Relaxed crystal structures

Cs2TlIn2 (I4/mmm), relaxed in r2SCAN+rVV10:
{"group": "I4/mmm", "cell": {"a": 6.922, "c": 16.374}, "sites": [["Cs", "4d", 0, 0.5, 0.25], ["Cs", "4e", 0, 0, 0.3879], ["In", "8i", 0.2953, 0, 0], ["Tl", "4e", 0, 0, 0.146]]}

AuInTe2 (P42/mbc), relaxed in r2SCAN+rVV10:
{"group": "P4_2/mbc", "cell": {"a": 8.243, "c": 7.138}, "sites": [["Au", "4c", 0, 0.5, 0], ["In", "4b", 0, 0, 0.25], ["Te", "8h", 0.1521, 0.2203, 0]]}

Tl2PbIn2Te3 (I4cm), relaxed in r2SCAN+rVV10:
{"group": "I4cm", "cell": {"a": 8.81, "c": 12.978}, "sites": [["Tl", "8c", 0.1479, 0.6479, 0.162], ["In", "8c", 0.1433, 0.6433, 0.8361], ["Pb", "4a", 0, 0, -0.0038], ["Te", "4a", 0, 0, 0.245], ["Te", "8c", 0.3362, 0.8362, 0.9817]]}

AuInTe2 (I-42d), relaxed in r2SCAN+rVV10:
{"group": "I-42d", "cell": {"a": 6.401, "c": 12.796}, "sites": [["Au", "4a", 0, 0, 0], ["In", "4b", 0, 0, 0.5], ["Te", "8d", 0.2372, 0.25, 0.125]]}

AuInTe2 (I-42m), relaxed in r2SCAN:
{"group": "I-42m", "cell": {"a": 6.297, "c": 14.084}, "sites": [["Au", "4e", 0, 0, 0.1025], ["In", "4d", 0, 0.5, 0.25], ["Te", "8i", 0.2119, 0.2119, 0.3749]]}

BaHgIn2Te4 (P4/nbm), relaxed in r2SCAN+rVV10:
{"group": "P4/nbm", "origin": 1, "cell": {"a": 8.675, "c": 7.171}, "sites": [["Ba", "2a", 0, 0, 0], ["Hg", "2b", 0, 0, 0.5], ["In", "2c", 0, 0.5, 0], ["In", "2d", 0, 0.5, 0.5], ["Te", "8m", 0.1775, 0.6775, 0.2468]]}

PbIn2Te4 (P4/nbm), relaxed in r2SCAN+rVV10:
{"group": "P4/nbm", "origin": 1, "cell": {"a": 8.205, "c": 7.128}, "sites": [["Pb", "2a", 0, 0, 0], ["In", "2c", 0, 0.5, 0], ["In", "2d", 0, 0.5, 0.5], ["Te", "8m", 0.1883, 0.6883, 0.2458]]}

AgAuIn2Te4 (P-42m), relaxed in r2SCAN:
{"group": "P-42m", "cell": {"a": 6.374, "c": 13.654}, "sites": [["Au", "2g", 0, 0, 0.1057], ["Ag", "1c", 0, 0, 0.5], ["Ag", "1b", 0.5, 0.5, 0.5], ["In", "4m", 0, 0.5, 0.2555], ["Te", "4n", 0.2843, 0.2843, 0.8716], ["Te", "4n", 0.2482, 0.2482, 0.3809]]}

HgAu2In4Te8 (P-42m), relaxed in r2SCAN:
{"group": "P-42m", "cell": {"a": 6.29, "c": 13.395}, "sites": [["Au", "2g", 0, 0, 0.1081], ["Hg", "1b", 0.5, 0.5, 0.5], ["In", "4m", 0, 0.5, 0.2621], ["Te", "4n", 0.288, 0.288, 0.8687], ["Te", "4n", 0.2221, 0.2221, 0.3915]]}

AgAuIn2Te4 (P-42m), relaxed in r2SCAN+rVV10:
{"group": "P-42m", "cell": {"a": 6.314, "c": 13.453}, "sites": [["Au", "2g", 0, 0, 0.106], ["Ag", "1c", 0, 0, 0.5], ["Ag", "1b", 0.5, 0.5, 0.5], ["In", "4m", 0, 0.5, 0.2521], ["Te", "4n", 0.2875, 0.2875, 0.877], ["Te", "4n", 0.2481, 0.2481, 0.3798]]}

AuIn3As2Te2 (P-42m), relaxed in r2SCAN:
{"group": "P-42m", "cell": {"a": 6.213, "c": 13.079}, "sites": [["Au", "2g", 0, 0, 0.1108], ["In", "1c", 0, 0, 0.5], ["In", "1b", 0.5, 0.5, 0.5], ["In", "4m", 0, 0.5, 0.2702], ["Te", "4n", 0.2904, 0.2904, 0.8654], ["As", "4n", 0.248, 0.248, 0.3855]]}

AuIn2AsTe2 (I-42m), relaxed in r2SCAN:
{"group": "I-42m", "cell": {"a": 6.244, "c": 40.189}, "sites": [["Au", "4e", 0, 0, 0.126], ["Au", "4e", 0, 0, 0.1979], ["In", "2a", 0, 0, 0], ["In", "2b", 0, 0, 0.5], ["In", "8h", 0, 0.5, 0.0744], ["In", "4d", 0, 0.5, 0.25], ["As", "8i", 0.2481, 0.2481, 0.963], ["Te", "8i", 0.2892, 0.2892, 0.1183], ["Te", "8i", 0.2901, 0.2901, 0.794]]}

AgAuIn3AsTe4 (C2), relaxed in r2SCAN+rVV10:
{"group": "C2", "cell": {"a": 6.256, "b": 32.992, "c": 6.254, "beta": 89.96}, "sites": [["Au", "2a", 0, 0.0433, 0], ["Au", "2a", 0, 0.9568, 0], ["Ag", "2a", 0, 0.2109, 0], ["Ag", "2b", 0, 0.7004, 0.5], ["In", "2b", 0, 0.1038, 0.5], ["In", "2a", 0, 0.6035, 0], ["In", "2b", 0, 0.3089, 0.5], ["In", "2a", 0, 0.8063, 0], ["In", "2a", 0, 0.3975, 0], ["In", "2b", 0, 0.8966, 0.5], ["As", "4c", 0.2528, 0.3521, 0.2442], ["Te", "4c", 0.29, 0.0506, 0.7094], ["Te", "4c", 0.2392, 0.1561, 0.2383], ["Te", "4c", 0.2564, 0.2554, 0.7376], ["Te", "4c", 0.2889, 0.9502, 0.2912]]}
